Relaxed structures from a DFT study of an ordered alloy with Y on 1 of 6 Al sites in AlN (P63mc); wurtzite structure, neutral Al5YN6 cell of symmetry P31m, in tension along [0001]

They can include metastable forms, forms that only their symmetry keeps from distorting, and reference structures, such as a clean host or a free molecule. Many lattices were held, and may come from another functional.

The crystal with its guest (Al5YN6), relaxed in r2SCAN with its tensile strain held at 1% and its other strains free:
{"group": "P31m", "cell": {"a": 5.58, "c": 5.114}, "sites": [["Al", "2b", "1/3", "2/3", 0.9958], ["Al", "3c", 0, 0.3498, 0.5018], ["N", "1a", 0, 0, 0.4429], ["N", "2b", "1/3", "2/3", 0.3707], ["N", "3c", 0, 0.3872, 0.8686], ["Y", "1a", 0, 0, 0.9748]]}

The crystal with its guest (Al5YN6), relaxed in r2SCAN with its tensile strain held at 2.5% and its other strains free:
{"group": "P31m", "cell": {"a": 5.563, "c": 5.19}, "sites": [["Al", "2b", "1/3", "2/3", 0.9964], ["Al", "3c", 0, 0.3492, 0.5033], ["N", "1a", 0, 0, 0.4425], ["N", "2b", "1/3", "2/3", 0.369], ["N", "3c", 0, 0.3867, 0.8668], ["Y", "1a", 0, 0, 0.9785]]}

The crystal with its guest (Al5YN6), relaxed in r2SCAN with its tensile strain held at 5% and its other strains free:
{"group": "P31m", "cell": {"a": 5.537, "c": 5.317}, "sites": [["Al", "2b", "1/3", "2/3", 0.9965], ["Al", "3c", 0, 0.3479, 0.5053], ["N", "1a", 0, 0, 0.4413], ["N", "2b", "1/3", "2/3", 0.3668], ["N", "3c", 0, 0.3853, 0.8642], ["Y", "1a", 0, 0, 0.9855]]}

The crystal with its guest (Al5YN6), relaxed in r2SCAN with its tensile strain held at 7.5% and its other strains free:
{"group": "P31m", "cell": {"a": 5.515, "c": 5.443}, "sites": [["Al", "2b", "1/3", "2/3", 0.9957], ["Al", "3c", 0, 0.3466, 0.5068], ["N", "1a", 0, 0, 0.4398], ["N", "2b", "1/3", "2/3", 0.3654], ["N", "3c", 0, 0.3831, 0.8622], ["Y", "1a", 0, 0, 0.9931]]}

The crystal with its guest (Al5YN6), relaxed in r2SCAN with its tensile strain held at 10% and its other strains free:
{"group": "P31m", "cell": {"a": 5.496, "c": 5.57}, "sites": [["Al", "2b", "1/3", "2/3", 0.9938], ["Al", "3c", 0, 0.3453, 0.5076], ["N", "1a", 0, 0, 0.4383], ["N", "2b", "1/3", "2/3", 0.3651], ["N", "3c", 0, 0.3803, 0.8608], ["Y", "1a", 0, 0, 0.0009]]}

The crystal with its guest (Al5YN6), relaxed in r2SCAN with its tensile strain held at 12.5% and its other strains free:
{"group": "P31m", "cell": {"a": 5.481, "c": 5.697}, "sites": [["Al", "2b", "1/3", "2/3", 0.9896], ["Al", "3c", 0, 0.3441, 0.5077], ["N", "1a", 0, 0, 0.4379], ["N", "2b", "1/3", "2/3", 0.3668], ["N", "3c", 0, 0.3771, 0.8601], ["Y", "1a", 0, 0, 0.0079]]}

The crystal with its guest (Al5YN6), relaxed in r2SCAN with its tensile strain held at 15% and its other strains free:
{"group": "P31m", "cell": {"a": 5.472, "c": 5.823}, "sites": [["Al", "2b", "1/3", "2/3", 0.9787], ["Al", "3c", 0, 0.3427, 0.5074], ["N", "1a", 0, 0, 0.4367], ["N", "2b", "1/3", "2/3", 0.3749], ["N", "3c", 0, 0.3723, 0.8594], ["Y", "1a", 0, 0, 0.0177]]}

The crystal with its guest (Al5YN6), relaxed in r2SCAN with its tensile strain held at 16.25% and its other strains free:
{"group": "P31m", "cell": {"a": 5.472, "c": 5.887}, "sites": [["Al", "2b", "1/3", "2/3", 0.9662], ["Al", "3c", 0, 0.3417, 0.5077], ["N", "1a", 0, 0, 0.4356], ["N", "2b", "1/3", "2/3", 0.3848], ["N", "3c", 0, 0.3679, 0.8587], ["Y", "1a", 0, 0, 0.0253]]}

The crystal with its guest (Al5YN6), relaxed in r2SCAN with its tensile strain held at 15.62% and its other strains free:
{"group": "P31m", "cell": {"a": 5.471, "c": 5.855}, "sites": [["Al", "2b", "1/3", "2/3", 0.975], ["Al", "3c", 0, 0.3424, 0.5074], ["N", "1a", 0, 0, 0.4361], ["N", "2b", "1/3", "2/3", 0.3777], ["N", "3c", 0, 0.3706, 0.8593], ["Y", "1a", 0, 0, 0.0205]]}

The crystal with its guest (Al5YN6), relaxed in r2SCAN with its tensile strain held at 14.34% and its other strains free:
{"group": "P31m", "cell": {"a": 5.474, "c": 5.79}, "sites": [["Al", "2b", "1/3", "2/3", 0.9822], ["Al", "3c", 0, 0.3431, 0.5076], ["N", "1a", 0, 0, 0.437], ["N", "2b", "1/3", "2/3", 0.3721], ["N", "3c", 0, 0.3737, 0.8596], ["Y", "1a", 0, 0, 0.0148]]}

The crystal with its guest (Al5YN6), relaxed in PBEsol with its tensile strain held at 1% and its other strains free:
{"group": "P31m", "cell": {"a": 5.589, "c": 5.108}, "sites": [["Al", "2b", "1/3", "2/3", 0.9959], ["Al", "3c", 0, 0.3489, 0.501], ["N", "1a", 0, 0, 0.4401], ["N", "2b", "1/3", "2/3", 0.3716], ["N", "3c", 0, 0.3844, 0.8694], ["Y", "1a", 0, 0, 0.9757]]}

The crystal with its guest (Al5YN6), relaxed in PBEsol with its tensile strain held at 2.5% and its other strains free:
{"group": "P31m", "cell": {"a": 5.57, "c": 5.184}, "sites": [["Al", "2b", "1/3", "2/3", 0.9966], ["Al", "3c", 0, 0.3484, 0.5026], ["N", "1a", 0, 0, 0.4394], ["N", "2b", "1/3", "2/3", 0.3697], ["N", "3c", 0, 0.3839, 0.8675], ["Y", "1a", 0, 0, 0.9798]]}

The crystal with its guest (Al5YN6), relaxed in PBEsol with its tensile strain held at 5% and its other strains free:
{"group": "P31m", "cell": {"a": 5.542, "c": 5.31}, "sites": [["Al", "2b", "1/3", "2/3", 0.9972], ["Al", "3c", 0, 0.3472, 0.5047], ["N", "1a", 0, 0, 0.4378], ["N", "2b", "1/3", "2/3", 0.3672], ["N", "3c", 0, 0.3826, 0.8647], ["Y", "1a", 0, 0, 0.9871]]}

The crystal with its guest (Al5YN6), relaxed in PBEsol with its tensile strain held at 7.5% and its other strains free:
{"group": "P31m", "cell": {"a": 5.517, "c": 5.437}, "sites": [["Al", "2b", "1/3", "2/3", 0.9967], ["Al", "3c", 0, 0.346, 0.5065], ["N", "1a", 0, 0, 0.4359], ["N", "2b", "1/3", "2/3", 0.3654], ["N", "3c", 0, 0.3803, 0.8625], ["Y", "1a", 0, 0, 0.9948]]}

The crystal with its guest (Al5YN6), relaxed in PBEsol with its tensile strain held at 10% and its other strains free:
{"group": "P31m", "cell": {"a": 5.496, "c": 5.563}, "sites": [["Al", "2b", "1/3", "2/3", 0.9952], ["Al", "3c", 0, 0.3448, 0.5074], ["N", "1a", 0, 0, 0.4349], ["N", "2b", "1/3", "2/3", 0.3646], ["N", "3c", 0, 0.3775, 0.8608], ["Y", "1a", 0, 0, 0.0029]]}

The crystal with its guest (Al5YN6), relaxed in PBEsol with its tensile strain held at 12.5% and its other strains free:
{"group": "P31m", "cell": {"a": 5.479, "c": 5.69}, "sites": [["Al", "2b", "1/3", "2/3", 0.992], ["Al", "3c", 0, 0.3438, 0.5077], ["N", "1a", 0, 0, 0.4347], ["N", "2b", "1/3", "2/3", 0.3656], ["N", "3c", 0, 0.3746, 0.8599], ["Y", "1a", 0, 0, 0.0093]]}

The crystal with its guest (Al5YN6), relaxed in PBEsol with its tensile strain held at 17.5% and its other strains free:
{"group": "P31m", "cell": {"a": 5.468, "c": 5.942}, "sites": [["Al", "2b", "1/3", "2/3", 0.9631], ["Al", "3c", 0, 0.3408, 0.5076], ["N", "1a", 0, 0, 0.4322], ["N", "2b", "1/3", "2/3", 0.3878], ["N", "3c", 0, 0.3629, 0.8585], ["Y", "1a", 0, 0, 0.0294]]}

The crystal with its guest (Al5YN6), relaxed in PBEsol with its tensile strain held at 16.88% and its other strains free:
{"group": "P31m", "cell": {"a": 5.465, "c": 5.911}, "sites": [["Al", "2b", "1/3", "2/3", 0.9729], ["Al", "3c", 0, 0.3415, 0.5073], ["N", "1a", 0, 0, 0.4328], ["N", "2b", "1/3", "2/3", 0.3796], ["N", "3c", 0, 0.3658, 0.8591], ["Y", "1a", 0, 0, 0.0248]]}

The crystal with its guest (Al5YN6), relaxed in PBEsol with its tensile strain held at 16.57% and its other strains free:
{"group": "P31m", "cell": {"a": 5.465, "c": 5.895}, "sites": [["Al", "2b", "1/3", "2/3", 0.9761], ["Al", "3c", 0, 0.3418, 0.5073], ["N", "1a", 0, 0, 0.433], ["N", "2b", "1/3", "2/3", 0.377], ["N", "3c", 0, 0.3669, 0.8593], ["Y", "1a", 0, 0, 0.0231]]}

The crystal with its guest (Al5YN6), relaxed in PBEsol with its tensile strain held at 15.64% and its other strains free:
{"group": "P31m", "cell": {"a": 5.467, "c": 5.848}, "sites": [["Al", "2b", "1/3", "2/3", 0.9812], ["Al", "3c", 0, 0.3422, 0.5075], ["N", "1a", 0, 0, 0.4336], ["N", "2b", "1/3", "2/3", 0.3731], ["N", "3c", 0, 0.3691, 0.8594], ["Y", "1a", 0, 0, 0.0193]]}

The crystal with its guest (Al5YN6), relaxed in PBEsol with its tensile strain held at 16% and its other strains free:
{"group": "P31m", "cell": {"a": 5.465, "c": 5.867}, "sites": [["Al", "2b", "1/3", "2/3", 0.9796], ["Al", "3c", 0, 0.3421, 0.5074], ["N", "1a", 0, 0, 0.4333], ["N", "2b", "1/3", "2/3", 0.3743], ["N", "3c", 0, 0.3683, 0.8593], ["Y", "1a", 0, 0, 0.0207]]}

The crystal with its guest (Al5YN6), relaxed in PBEsol with its tensile strain held at 16.25% and its other strains free:
{"group": "P31m", "cell": {"a": 5.466, "c": 5.879}, "sites": [["Al", "2b", "1/3", "2/3", 0.9769], ["Al", "3c", 0, 0.3419, 0.5074], ["N", "1a", 0, 0, 0.4332], ["N", "2b", "1/3", "2/3", 0.3766], ["N", "3c", 0, 0.3675, 0.8591], ["Y", "1a", 0, 0, 0.0221]]}

The crystal with its guest (Al5YN6), relaxed in PBEsol with its tensile strain held at 15% and its other strains free:
{"group": "P31m", "cell": {"a": 5.468, "c": 5.816}, "sites": [["Al", "2b", "1/3", "2/3", 0.9837], ["Al", "3c", 0, 0.3426, 0.5076], ["N", "1a", 0, 0, 0.4337], ["N", "2b", "1/3", "2/3", 0.3714], ["N", "3c", 0, 0.3703, 0.8594], ["Y", "1a", 0, 0, 0.0173]]}

The crystal with its guest (Al5YN6), relaxed in RPBE with its tensile strain held at 1% and its other strains free:
{"group": "P31m", "cell": {"a": 5.652, "c": 5.181}, "sites": [["Al", "2b", "1/3", "2/3", 0.9954], ["Al", "3c", 0, 0.3493, 0.5019], ["N", "1a", 0, 0, 0.4402], ["N", "2b", "1/3", "2/3", 0.3708], ["N", "3c", 0, 0.3848, 0.8691], ["Y", "1a", 0, 0, 0.9764]]}

The crystal with its guest (Al5YN6), relaxed in RPBE with its tensile strain held at 2.5% and its other strains free:
{"group": "P31m", "cell": {"a": 5.634, "c": 5.258}, "sites": [["Al", "2b", "1/3", "2/3", 0.996], ["Al", "3c", 0, 0.3486, 0.5034], ["N", "1a", 0, 0, 0.4394], ["N", "2b", "1/3", "2/3", 0.3692], ["N", "3c", 0, 0.3842, 0.8673], ["Y", "1a", 0, 0, 0.9802]]}

The crystal with its guest (Al5YN6), relaxed in RPBE with its tensile strain held at 5% and its other strains free:
{"group": "P31m", "cell": {"a": 5.608, "c": 5.386}, "sites": [["Al", "2b", "1/3", "2/3", 0.9961], ["Al", "3c", 0, 0.3473, 0.5052], ["N", "1a", 0, 0, 0.438], ["N", "2b", "1/3", "2/3", 0.3673], ["N", "3c", 0, 0.3827, 0.8648], ["Y", "1a", 0, 0, 0.9873]]}

The crystal with its guest (Al5YN6), relaxed in RPBE with its tensile strain held at 7.5% and its other strains free:
{"group": "P31m", "cell": {"a": 5.585, "c": 5.514}, "sites": [["Al", "2b", "1/3", "2/3", 0.9951], ["Al", "3c", 0, 0.3459, 0.5065], ["N", "1a", 0, 0, 0.4364], ["N", "2b", "1/3", "2/3", 0.3661], ["N", "3c", 0, 0.3805, 0.8629], ["Y", "1a", 0, 0, 0.9949]]}

The crystal with its guest (Al5YN6), relaxed in RPBE with its tensile strain held at 10% and its other strains free:
{"group": "P31m", "cell": {"a": 5.567, "c": 5.642}, "sites": [["Al", "2b", "1/3", "2/3", 0.9928], ["Al", "3c", 0, 0.3447, 0.5072], ["N", "1a", 0, 0, 0.4354], ["N", "2b", "1/3", "2/3", 0.3661], ["N", "3c", 0, 0.3776, 0.8618], ["Y", "1a", 0, 0, 0.0022]]}

The crystal with its guest (Al5YN6), relaxed in RPBE with its tensile strain held at 12.5% and its other strains free:
{"group": "P31m", "cell": {"a": 5.553, "c": 5.771}, "sites": [["Al", "2b", "1/3", "2/3", 0.9871], ["Al", "3c", 0, 0.3436, 0.507], ["N", "1a", 0, 0, 0.4353], ["N", "2b", "1/3", "2/3", 0.3696], ["N", "3c", 0, 0.3746, 0.8611], ["Y", "1a", 0, 0, 0.0089]]}

The crystal with its guest (Al5YN6), relaxed in RPBE with its tensile strain held at 15% and its other strains free:
{"group": "P31m", "cell": {"a": 5.546, "c": 5.899}, "sites": [["Al", "2b", "1/3", "2/3", 0.9739], ["Al", "3c", 0, 0.3422, 0.5067], ["N", "1a", 0, 0, 0.4337], ["N", "2b", "1/3", "2/3", 0.3796], ["N", "3c", 0, 0.3692, 0.8607], ["Y", "1a", 0, 0, 0.0191]]}

The crystal with its guest (Al5YN6), relaxed in RPBE with its tensile strain held at 13.55% and its other strains free:
{"group": "P31m", "cell": {"a": 5.549, "c": 5.825}, "sites": [["Al", "2b", "1/3", "2/3", 0.983], ["Al", "3c", 0, 0.3431, 0.5069], ["N", "1a", 0, 0, 0.4346], ["N", "2b", "1/3", "2/3", 0.3726], ["N", "3c", 0, 0.3725, 0.8609], ["Y", "1a", 0, 0, 0.0128]]}
